Relaxed structures: W(110) on YF3(010) (β-YF3 structure)

The metal film is strained to fit the substrate, and the learned potential PET-MAD placed it. DFT then relaxed the substrate's upper half and the film's two nearest planes, with the rest of the film rigid.

The substrate's slab alone (72 F and 24 Y atoms), relaxed in r2SCAN+rVV10:
96
Lattice="4.3468 6.3644 0 -8.6937 6.3644 0 0 0 32.8059" pbc="T T F"
F -0.607 1.011 5.5
F -1.57 4.194 5.5
F 2.777 4.194 5.5
F -4.954 7.376 5.5
F -0.607 7.376 5.5
F -1.57 10.558 5.5
F -3.895 3.318 6.714
F 0.452 3.318 6.714
F -6.976 6.5 6.714
F -2.629 6.5 6.714
F 1.718 6.5 6.714
F -3.895 9.683 6.714
Y -1.827 2.38 6.757
Y -4.697 5.563 6.757
Y -0.35 5.563 6.757
Y -6.174 8.745 6.757
Y -1.827 8.745 6.757
Y -4.697 11.927 6.757
F -0.559 1.054 8.074
F -1.617 4.236 8.074
F 2.73 4.236 8.074
F -4.906 7.418 8.074
F -0.559 7.418 8.074
F -1.617 10.6 8.074
F -2.703 2.139 8.891
F -3.82 5.321 8.892
F 0.527 5.321 8.892
F -7.05 8.503 8.891
F -2.703 8.503 8.891
F -3.82 11.685 8.892
Y 0.281 0.831 10.19
F -0.378 3.042 10.198
Y -2.457 4.013 10.191
Y 1.89 4.013 10.191
F -6.144 6.225 10.197
F -1.797 6.225 10.197
F 2.55 6.225 10.197
Y -4.066 7.196 10.19
Y 0.281 7.196 10.19
F -4.725 9.407 10.198
F -0.378 9.407 10.198
Y -2.457 10.378 10.191
F -2.687 2.126 11.468
F -3.833 5.308 11.468
F 0.514 5.308 11.468
F -7.034 8.49 11.468
F -2.687 8.49 11.468
F -3.833 11.672 11.468
F -0.514 1.056 12.332
F -1.66 4.239 12.332
F 2.687 4.238 12.332
F -4.861 7.421 12.332
F -0.514 7.421 12.332
F -1.66 10.603 12.332
Y -1.892 2.349 13.607
F -3.97 3.32 13.6
F 0.376 3.32 13.6
Y -4.63 5.531 13.607
Y -0.283 5.531 13.607
F -6.898 6.502 13.6
F -2.551 6.502 13.6
F 1.796 6.502 13.6
Y -6.239 8.713 13.607
Y -1.892 8.713 13.607
F -3.971 9.684 13.6
Y -4.63 11.895 13.607
F -0.529 1.04 14.906
F -1.647 4.222 14.906
F 2.7 4.222 14.906
F -4.876 7.404 14.906
F -0.53 7.404 14.906
F -1.647 10.586 14.906
F -2.733 2.123 15.72
F -3.791 5.306 15.72
F 0.556 5.306 15.72
F -7.08 8.488 15.72
F -2.733 8.488 15.72
F -3.791 11.67 15.72
Y 0.347 0.795 17.037
Y -2.524 3.978 17.036
Y 1.823 3.978 17.036
Y -4 7.16 17.037
Y 0.347 7.16 17.037
Y -2.524 10.342 17.036
F -0.456 3.04 17.08
F -6.068 6.222 17.08
F -1.721 6.222 17.08
F 2.625 6.222 17.08
F -4.803 9.405 17.08
F -0.456 9.405 17.08
F -2.781 2.165 18.293
F -3.743 5.347 18.293
F 0.603 5.347 18.293
F -7.128 8.529 18.293
F -2.781 8.529 18.293
F -3.743 11.711 18.293

The strained film alone (48 W atoms), relaxed in r2SCAN+rVV10:
48
Lattice="4.3468 6.3644 0 -8.6937 6.3644 0 0 0 32.8059" pbc="T T F"
W -0.693 2.486 20.537
W 2.205 3.547 20.537
W -2.867 4.077 20.537
W 0.031 5.138 20.537
W -5.04 5.669 20.537
W 2.929 6.199 20.537
W -2.142 6.729 20.537
W -7.214 7.26 20.537
W 0.756 7.79 20.537
W -4.316 8.32 20.537
W -1.418 9.381 20.537
W -3.591 10.972 20.537
W 0.034 0.366 22.718
W -2.139 1.957 22.718
W 0.758 3.018 22.718
W -4.313 3.548 22.718
W -1.415 4.609 22.718
W -6.486 5.139 22.718
W 1.483 5.67 22.718
W -3.588 6.2 22.718
W -0.69 7.261 22.718
W -5.762 7.791 22.718
W -2.864 8.852 22.718
W -5.037 10.443 22.718
W -0.69 2.487 24.982
W 2.208 3.548 24.982
W -2.864 4.079 24.982
W 0.034 5.139 24.982
W -5.037 5.67 24.982
W 2.932 6.2 24.982
W -2.139 6.73 24.982
W -7.21 7.261 24.982
W 0.759 7.791 24.982
W -4.312 8.321 24.982
W -1.415 9.382 24.982
W -3.588 10.973 24.982
W 0.034 0.366 27.218
W -2.139 1.957 27.218
W 0.759 3.018 27.218
W -4.312 3.548 27.218
W -1.414 4.609 27.218
W -6.486 5.139 27.218
W 1.483 5.67 27.218
W -3.588 6.2 27.218
W -0.69 7.261 27.218
W -5.761 7.791 27.218
W -2.863 8.852 27.218
W -5.037 10.443 27.218
